Relaxed structures from a DFT study of one Ar atom on free-standing pristine monolayer 1H-WS2

They can include metastable forms, forms that only their symmetry keeps from distorting, and reference structures, such as a clean host or a free molecule. Many lattices were held, and may come from another functional. Learned potentials proposed many of the starting structures, and made any amorphous part.

A sheet (1 Ar, 54 S and 27 W atoms), relaxed in r2SCAN+rVV10:
82
Lattice="14.2861 8.2481 0 -14.2861 8.2481 0 0 0 17" pbc="T T F"
S -3.171 3.661 5.141
S 0.003 3.661 5.14
S 3.178 3.661 5.141
S -7.933 6.41 5.141
S -4.759 6.409 5.142
S -1.584 6.41 5.141
S 1.59 6.41 5.141
S 4.765 6.41 5.142
S 7.94 6.41 5.141
S -12.695 9.159 5.139
S -9.521 9.159 5.141
S -6.346 9.159 5.141
S -3.171 9.159 5.141
S 0.003 9.159 5.141
S 3.178 9.159 5.142
S 6.353 9.16 5.142
S 9.527 9.16 5.14
S 12.703 9.159 5.138
S -7.934 11.909 5.141
S -4.759 11.908 5.14
S -1.584 11.908 5.14
S 1.591 11.908 5.141
S 4.765 11.908 5.142
S 7.94 11.908 5.142
S -3.172 14.657 5.139
S 0.004 14.658 5.138
S 3.179 14.658 5.14
W 0.004 1.827 6.698
W -4.758 4.576 6.702
W -1.584 4.576 6.701
W 1.59 4.577 6.701
W 4.765 4.577 6.701
W -9.521 7.327 6.701
W -6.346 7.326 6.702
W -3.171 7.326 6.701
W 0.003 7.326 6.702
W 3.178 7.326 6.702
W 6.353 7.327 6.702
W 9.528 7.326 6.7
W -11.108 10.076 6.7
W -7.934 10.076 6.701
W -4.759 10.076 6.701
W -1.584 10.075 6.701
W 1.59 10.076 6.701
W 4.765 10.076 6.702
W 7.941 10.076 6.702
W 11.116 10.075 6.699
W -6.346 12.825 6.701
W -3.172 12.825 6.7
W 0.003 12.825 6.7
W 3.178 12.825 6.701
W 6.353 12.825 6.702
W -1.584 15.574 6.697
W 1.59 15.575 6.699
S -3.17 3.659 8.262
S 0.003 3.658 8.261
S 3.178 3.66 8.261
S -7.934 6.41 8.262
S -4.759 6.41 8.261
S -1.584 6.409 8.262
S 1.59 6.409 8.262
S 4.765 6.41 8.261
S 7.941 6.41 8.261
S -12.697 9.159 8.26
S -9.521 9.16 8.261
S -6.346 9.159 8.261
S -3.171 9.159 8.261
S 0.003 9.159 8.262
S 3.177 9.159 8.262
S 6.353 9.159 8.262
S 9.53 9.159 8.261
S 12.705 9.157 8.256
S -7.933 11.909 8.261
S -4.759 11.909 8.261
S -1.584 11.909 8.26
S 1.59 11.909 8.261
S 4.765 11.909 8.262
S 7.94 11.908 8.262
S -3.17 14.658 8.26
S 0.003 14.659 8.259
S 3.177 14.659 8.261
Ar -1.987 1.465 11.862

A sheet (1 Ar, 54 S and 27 W atoms), relaxed in r2SCAN+rVV10:
82
Lattice="14.2861 8.2481 0 -14.2861 8.2481 0 0 0 17" pbc="T T F"
S -1.587 0.917 5.309
S 1.587 0.917 5.309
S -6.349 3.666 5.309
S -3.175 3.667 5.309
S 0 3.666 5.309
S 3.175 3.667 5.309
S 6.35 3.667 5.309
S -11.112 6.416 5.309
S -7.937 6.416 5.309
S -4.762 6.416 5.309
S -1.587 6.415 5.309
S 1.588 6.416 5.309
S 4.762 6.416 5.309
S 7.937 6.416 5.309
S 11.112 6.416 5.309
S -9.524 9.165 5.309
S -6.349 9.165 5.309
S -3.175 9.165 5.309
S 0 9.165 5.309
S 3.175 9.165 5.309
S 6.35 9.165 5.309
S 9.524 9.165 5.309
S -4.762 11.914 5.309
S -1.587 11.914 5.308
S 1.588 11.914 5.308
S 4.762 11.914 5.309
S 0 14.665 5.308
W -3.174 1.833 6.868
W 0 1.833 6.869
W 3.175 1.833 6.868
W -7.937 4.583 6.869
W -4.762 4.583 6.869
W -1.587 4.582 6.869
W 1.588 4.582 6.869
W 4.762 4.583 6.869
W 7.937 4.583 6.869
W -12.699 7.332 6.869
W -9.524 7.332 6.869
W -6.349 7.332 6.869
W -3.174 7.332 6.869
W 0 7.332 6.869
W 3.175 7.332 6.869
W 6.35 7.332 6.869
W 9.525 7.332 6.869
W 12.699 7.332 6.869
W -7.937 10.082 6.869
W -4.762 10.082 6.869
W -1.587 10.081 6.869
W 1.587 10.081 6.869
W 4.762 10.082 6.869
W 7.937 10.082 6.869
W -3.174 12.831 6.869
W 0 12.831 6.867
W 3.175 12.831 6.869
S -1.588 0.917 8.429
S 1.588 0.917 8.428
S -6.349 3.666 8.43
S -3.175 3.666 8.429
S 0 3.666 8.43
S 3.175 3.666 8.429
S 6.35 3.666 8.43
S -11.112 6.416 8.429
S -7.937 6.416 8.429
S -4.762 6.416 8.429
S -1.587 6.415 8.429
S 1.588 6.415 8.429
S 4.762 6.416 8.429
S 7.937 6.416 8.429
S 11.112 6.416 8.43
S -9.524 9.165 8.429
S -6.349 9.165 8.429
S -3.174 9.165 8.429
S 0 9.165 8.429
S 3.175 9.165 8.429
S 6.35 9.165 8.429
S 9.525 9.165 8.429
S -4.762 11.915 8.429
S -1.587 11.915 8.429
S 1.587 11.915 8.429
S 4.762 11.915 8.429
S 0 14.662 8.428
Ar -0.022 16.45 11.692

A sheet (1 Ar, 54 S and 27 W atoms), relaxed in r2SCAN+rVV10:
82
Lattice="14.2861 8.2481 0 -14.2861 8.2481 0 0 0 17" pbc="T T F"
Ar 14.214 8.221 5.296
S -1.587 0.917 8.583
S 1.589 0.917 8.583
S -6.349 3.666 8.581
S -3.174 3.666 8.582
S 0.001 3.665 8.581
S 3.175 3.666 8.582
S 6.35 3.666 8.581
S -11.111 6.416 8.582
S -7.936 6.416 8.582
S -4.761 6.416 8.581
S -1.587 6.415 8.581
S 1.588 6.415 8.581
S 4.763 6.416 8.582
S 7.938 6.416 8.581
S 11.113 6.416 8.582
S -9.524 9.165 8.582
S -6.349 9.165 8.582
S -3.174 9.165 8.582
S 0.001 9.165 8.581
S 3.175 9.165 8.582
S 6.35 9.165 8.582
S 9.526 9.165 8.582
S -4.761 11.915 8.582
S -1.586 11.915 8.582
S 1.587 11.915 8.583
S 4.762 11.914 8.582
S 0.001 14.663 8.584
W -3.174 1.833 10.143
W 0.001 1.833 10.142
W 3.175 1.833 10.143
W -7.936 4.583 10.141
W -4.762 4.583 10.141
W -1.587 4.582 10.141
W 1.588 4.582 10.141
W 4.763 4.582 10.141
W 7.938 4.583 10.141
W -12.698 7.332 10.143
W -9.523 7.332 10.142
W -6.349 7.332 10.141
W -3.174 7.332 10.141
W 0.001 7.332 10.141
W 3.175 7.332 10.141
W 6.35 7.332 10.141
W 9.525 7.332 10.142
W 12.7 7.332 10.143
W -7.936 10.082 10.142
W -4.761 10.082 10.141
W -1.586 10.081 10.142
W 1.588 10.081 10.142
W 4.763 10.082 10.142
W 7.938 10.082 10.141
W -3.174 12.831 10.142
W 0.001 12.831 10.144
W 3.175 12.831 10.143
S -1.586 0.917 11.703
S 1.588 0.917 11.703
S -6.349 3.667 11.701
S -3.174 3.667 11.702
S 0.001 3.666 11.702
S 3.175 3.667 11.702
S 6.35 3.667 11.702
S -11.111 6.416 11.703
S -7.936 6.416 11.702
S -4.761 6.415 11.701
S -1.587 6.415 11.701
S 1.588 6.415 11.701
S 4.763 6.416 11.701
S 7.938 6.416 11.702
S 11.112 6.416 11.702
S -9.523 9.165 11.702
S -6.349 9.165 11.701
S -3.174 9.165 11.701
S 0 9.164 11.702
S 3.175 9.165 11.701
S 6.35 9.165 11.701
S 9.525 9.165 11.702
S -4.762 11.914 11.702
S -1.587 11.914 11.703
S 1.588 11.914 11.703
S 4.763 11.914 11.702
S 0.001 14.665 11.704
